Relaxed structures: AlN

Biaxial strain was applied to AlN in the (001) plane. Positive strain is tensile. The atoms and the rest of the lattice relaxed, so that the only stress is the imposed one.

AlN (F-43m), relaxed in WC (GPAW):
{"group": "F-43m", "cell": {"a": 4.385}, "sites": [["Al", "4a", 0, 0, 0], ["N", "4d", 0.25, 0.25, 0.75]]}

AlN (F-43m), relaxed in mBEEF (VASP):
{"group": "F-43m", "cell": {"a": 4.356}, "sites": [["Al", "4a", 0, 0, 0], ["N", "4c", 0.25, 0.25, 0.25]]}

AlN (F-43m), -3% biaxial strain in the (001) plane, relaxed in r2SCAN (VASP):
{"group": "I-4m2", "cell": {"a": 2.995, "c": 4.496}, "sites": [["Al", "2a", 0, 0, 0], ["N", "2d", 0, 0.5, 0.75]]}

AlN (F-43m), -3% biaxial strain in the (001) plane, relaxed in PBEsol (VASP):
{"group": "I-4m2", "cell": {"a": 3.003, "c": 4.512}, "sites": [["Al", "2a", 0, 0, 0], ["N", "2d", 0, 0.5, 0.75]]}

AlN (F-43m), -3% biaxial strain in the (001) plane, relaxed in WC (GPAW):
{"group": "I-4m2", "cell": {"a": 3.008, "c": 4.521}, "sites": [["Al", "2a", 0, 0, 0], ["N", "2d", 0, 0.5, 0.75]]}

AlN (F-43m), -3% biaxial strain in the (001) plane, relaxed in mBEEF (VASP):
{"group": "I-4m2", "cell": {"a": 2.988, "c": 4.482}, "sites": [["Al", "2a", 0, 0, 0], ["N", "2d", 0, 0.5, 0.75]]}

AlN (F-43m), -1.5% biaxial strain in the (001) plane, relaxed in r2SCAN (VASP):
{"group": "I-4m2", "cell": {"a": 3.042, "c": 4.434}, "sites": [["Al", "2a", 0, 0, 0], ["N", "2d", 0, 0.5, 0.75]]}

AlN (F-43m), -1.5% biaxial strain in the (001) plane, relaxed in PBEsol (VASP):
{"group": "I-4m2", "cell": {"a": 3.049, "c": 4.447}, "sites": [["Al", "2a", 0, 0, 0], ["N", "2d", 0, 0.5, 0.75]]}

AlN (F-43m), -1.5% biaxial strain in the (001) plane, relaxed in WC (GPAW):
{"group": "I-4m2", "cell": {"a": 3.054, "c": 4.455}, "sites": [["Al", "2a", 0, 0, 0], ["N", "2d", 0, 0.5, 0.75]]}

AlN (F-43m), -1.5% biaxial strain in the (001) plane, relaxed in mBEEF (VASP):
{"group": "I-4m2", "cell": {"a": 3.034, "c": 4.421}, "sites": [["Al", "2a", 0, 0, 0], ["N", "2d", 0, 0.5, 0.75]]}

AlN (F-43m), +1.5% biaxial strain in the (001) plane, relaxed in r2SCAN (VASP):
{"group": "I-4m2", "cell": {"a": 3.134, "c": 4.295}, "sites": [["Al", "2a", 0, 0, 0], ["N", "2d", 0, 0.5, 0.75]]}

AlN (F-43m), +1.5% biaxial strain in the (001) plane, relaxed in PBEsol (VASP):
{"group": "I-4m2", "cell": {"a": 3.142, "c": 4.302}, "sites": [["Al", "2a", 0, 0, 0], ["N", "2d", 0, 0.5, 0.75]]}

AlN (F-43m), +1.5% biaxial strain in the (001) plane, relaxed in WC (GPAW):
{"group": "I-4m2", "cell": {"a": 3.147, "c": 4.309}, "sites": [["Al", "2a", 0, 0, 0], ["N", "2d", 0, 0.5, 0.75]]}

AlN (F-43m), +1.5% biaxial strain in the (001) plane, relaxed in mBEEF (VASP):
{"group": "I-4m2", "cell": {"a": 3.127, "c": 4.285}, "sites": [["Al", "2a", 0, 0, 0], ["N", "2d", 0, 0.5, 0.75]]}

AlN (F-43m), +3% biaxial strain in the (001) plane, relaxed in r2SCAN (VASP):
{"group": "I-4m2", "cell": {"a": 3.181, "c": 4.218}, "sites": [["Al", "2a", 0, 0, 0], ["N", "2d", 0, 0.5, 0.75]]}

AlN (F-43m), +3% biaxial strain in the (001) plane, relaxed in PBEsol (VASP):
{"group": "I-4m2", "cell": {"a": 3.188, "c": 4.22}, "sites": [["Al", "2a", 0, 0, 0], ["N", "2d", 0, 0.5, 0.75]]}

AlN (F-43m), +3% biaxial strain in the (001) plane, relaxed in WC (GPAW):
{"group": "I-4m2", "cell": {"a": 3.194, "c": 4.227}, "sites": [["Al", "2a", 0, 0, 0], ["N", "2c", 0, 0.5, 0.25]]}

AlN (F-43m), +3% biaxial strain in the (001) plane, relaxed in mBEEF (VASP):
{"group": "I-4m2", "cell": {"a": 3.173, "c": 4.209}, "sites": [["Al", "2a", 0, 0, 0], ["N", "2c", 0, 0.5, 0.25]]}

AlN (F-43m), +3% biaxial strain in the (001) plane, other dimensions held, relaxed in r2SCAN (VASP):
{"group": "I-4m2", "cell": {"a": 3.181, "c": 4.367}, "sites": [["Al", "2a", 0, 0, 0], ["N", "2d", 0, 0.5, 0.75]]}

AlN (F-43m), +3% biaxial strain in the (001) plane, other dimensions held, relaxed in PBEsol (VASP):
{"group": "I-4m2", "cell": {"a": 3.188, "c": 4.378}, "sites": [["Al", "2a", 0, 0, 0], ["N", "2d", 0, 0.5, 0.75]]}

AlN (F-43m), +3% biaxial strain in the (001) plane, other dimensions held, relaxed in WC (GPAW):
{"group": "I-4m2", "cell": {"a": 3.194, "c": 4.385}, "sites": [["Al", "2a", 0, 0, 0], ["N", "2c", 0, 0.5, 0.25]]}

AlN (F-43m), +3% biaxial strain in the (001) plane, other dimensions held, relaxed in mBEEF (VASP):
{"group": "I-4m2", "cell": {"a": 3.173, "c": 4.356}, "sites": [["Al", "2a", 0, 0, 0], ["N", "2c", 0, 0.5, 0.25]]}
